Relaxed structures: I4/mmm Cs2HgO2(001) on R3m GeTe(11-20)

4 cells of Cs2HgO2(001) on 3 of GeTe(11-20), with [010] along [1-10-1]; the film is strained by +4.4% and −1.9% in the plane and −0.7% along its normal. The learned potential PET-MAD placed the film on the substrate, for up to three pairs of terminations. DFT then relaxed up to 6 Å on each side of the interface, with the rest of the substrate held and the rest of the film rigid, and the same atoms of each slab alone.

The interface (24 Cs, 33 Ge, 12 Hg, 24 O and 33 Te atoms), relaxed in r2SCAN+rVV10:
126
Lattice="4.3195 0 0 0.843 18.0058 0 0 0 57.6" pbc="T T F"
Te 4.105 2.761 6.991
Te 4.386 8.762 6.991
Te 4.667 14.764 6.991
Ge 4.02 0.068 7.26
Ge 4.301 6.07 7.26
Ge 4.582 12.072 7.26
Ge 2.08 2.937 8.871
Ge 2.361 8.939 8.871
Ge 2.642 14.941 8.871
Te 2.084 5.783 9.064
Te 2.365 11.785 9.064
Te 2.646 17.787 9.064
Ge 4.233 0.078 11.336
Te 4.142 2.795 11.258
Ge 4.514 6.08 11.336
Te 4.423 8.796 11.258
Ge 4.795 12.082 11.336
Te 4.704 14.798 11.258
Ge 2.281 2.988 13.321
Te 2.133 5.795 13.321
Ge 2.562 8.99 13.321
Te 2.414 11.797 13.321
Ge 2.843 14.992 13.321
Te 2.695 17.799 13.321
Te 4.152 2.794 15.409
Ge 4.582 5.989 15.409
Te 4.433 8.796 15.409
Ge 4.863 11.991 15.409
Te 4.714 14.798 15.409
Ge 5.144 17.993 15.409
Ge 2.281 2.988 17.498
Te 2.133 5.795 17.498
Ge 2.562 8.99 17.498
Te 2.414 11.797 17.498
Ge 2.843 14.992 17.498
Te 2.695 17.799 17.498
Te 4.152 2.794 19.586
Ge 4.582 5.989 19.586
Te 4.433 8.796 19.586
Ge 4.863 11.991 19.586
Te 4.714 14.798 19.586
Ge 5.144 17.993 19.586
Ge 2.281 2.988 21.674
Te 2.133 5.795 21.674
Ge 2.562 8.99 21.674
Te 2.414 11.797 21.674
Ge 2.843 14.992 21.674
Te 2.695 17.799 21.674
Ge 4.48 6.057 23.646
Ge 4.213 0.045 23.664
Ge 4.768 12.053 23.651
Te 4.108 2.759 23.784
Te 4.378 8.764 23.796
Te 4.67 14.764 23.779
Te 2.067 5.762 25.905
Te 2.348 11.759 25.927
Ge 2.088 2.897 26.013
Ge 2.647 14.912 26.021
Te 2.622 17.766 25.954
Ge 2.367 8.896 26.063
Ge 4.282 6.043 27.719
Ge 4.566 12.068 27.739
Ge 4.001 0.064 27.795
Te 4.064 2.728 27.928
Te 4.631 14.71 27.926
Te 4.334 8.702 27.989
Cs 2.395 11.151 31.045
Cs 2.185 6.74 31.105
Cs 1.942 2.252 31.224
Cs 2.56 15.688 31.156
O 4.659 13.412 31.642
O 4.858 17.987 31.639
O 4.255 4.554 31.677
O 4.477 8.982 31.676
Hg 4.222 4.501 33.63
Hg 4.439 8.963 33.63
Hg 4.634 13.418 33.598
Hg 4.842 17.96 33.597
O 4.192 4.438 35.596
O 4.402 8.941 35.597
O 4.612 13.441 35.568
O 4.826 17.943 35.566
Cs 1.939 2.198 35.955
Cs 2.15 6.7 35.955
Cs 2.361 11.201 35.955
Cs 2.571 15.703 35.955
Cs 4.204 4.449 38.44
Cs 4.415 8.95 38.44
Cs 4.626 13.452 38.44
Cs 4.836 17.953 38.44
O 1.939 2.198 38.833
O 2.15 6.7 38.833
O 2.36 11.201 38.833
O 2.571 15.703 38.833
Hg 1.939 2.198 40.817
Hg 2.15 6.7 40.817
Hg 2.361 11.201 40.817
Hg 2.571 15.703 40.817
O 1.939 2.198 42.801
O 2.15 6.7 42.801
O 2.36 11.201 42.801
O 2.571 15.703 42.801
Cs 4.204 4.449 43.195
Cs 4.415 8.95 43.195
Cs 4.626 13.452 43.195
Cs 4.836 17.953 43.195
Cs 1.939 2.198 45.68
Cs 2.15 6.7 45.68
Cs 2.361 11.201 45.68
Cs 2.571 15.703 45.68
O 4.204 4.449 46.073
O 4.415 8.95 46.073
O 4.625 13.452 46.073
O 4.836 17.953 46.073
Hg 4.207 4.454 48.04
Hg 4.418 8.955 48.04
Hg 4.629 13.457 48.04
Hg 4.84 17.958 48.04
O 4.211 4.459 50.004
O 4.422 8.961 50.004
O 4.633 13.462 50.004
O 4.844 17.964 50.004
Cs 1.943 2.204 50.53
Cs 2.153 6.705 50.53
Cs 2.364 11.207 50.53
Cs 2.575 15.708 50.53

The strained slab of I4/mmm Cs2HgO2(001) alone (24 Cs, 12 Hg and 24 O atoms), relaxed in r2SCAN+rVV10:
60
Lattice="4.3195 0 0 0.843 18.0058 0 0 0 33.6" pbc="T T F"
Cs 1.941 2.2 7.163
Cs 2.16 6.704 7.164
Cs 2.359 11.204 7.163
Cs 2.578 15.706 7.163
O 4.22 4.461 7.616
O 4.433 8.964 7.615
O 4.642 13.465 7.616
O 4.848 17.965 7.616
Hg 4.208 4.454 9.581
Hg 4.42 8.956 9.58
Hg 4.63 13.457 9.581
Hg 4.839 17.958 9.581
O 4.199 4.447 11.547
O 4.408 8.949 11.547
O 4.621 13.45 11.548
O 4.831 17.951 11.547
Cs 1.939 2.199 11.95
Cs 2.15 6.7 11.95
Cs 2.361 11.201 11.95
Cs 2.571 15.703 11.95
Cs 4.204 4.449 14.435
Cs 4.415 8.951 14.435
Cs 4.626 13.452 14.435
Cs 4.836 17.954 14.435
O 1.939 2.198 14.829
O 2.15 6.7 14.829
O 2.36 11.201 14.829
O 2.571 15.703 14.829
Hg 1.939 2.198 16.813
Hg 2.15 6.7 16.813
Hg 2.361 11.201 16.813
Hg 2.571 15.703 16.813
O 1.939 2.198 18.796
O 2.149 6.7 18.796
O 2.36 11.201 18.796
O 2.571 15.703 18.796
Cs 4.204 4.449 19.19
Cs 4.415 8.951 19.19
Cs 4.626 13.452 19.19
Cs 4.836 17.954 19.19
Cs 1.939 2.198 21.675
Cs 2.15 6.7 21.675
Cs 2.361 11.201 21.675
Cs 2.571 15.703 21.675
O 4.204 4.449 22.069
O 4.415 8.95 22.069
O 4.625 13.452 22.069
O 4.836 17.953 22.069
Hg 4.207 4.454 24.036
Hg 4.418 8.956 24.036
Hg 4.629 13.457 24.036
Hg 4.839 17.959 24.036
O 4.211 4.46 26
O 4.422 8.961 26
O 4.633 13.462 26
O 4.843 17.964 26
Cs 1.943 2.204 26.526
Cs 2.153 6.706 26.526
Cs 2.364 11.207 26.526
Cs 2.575 15.709 26.526
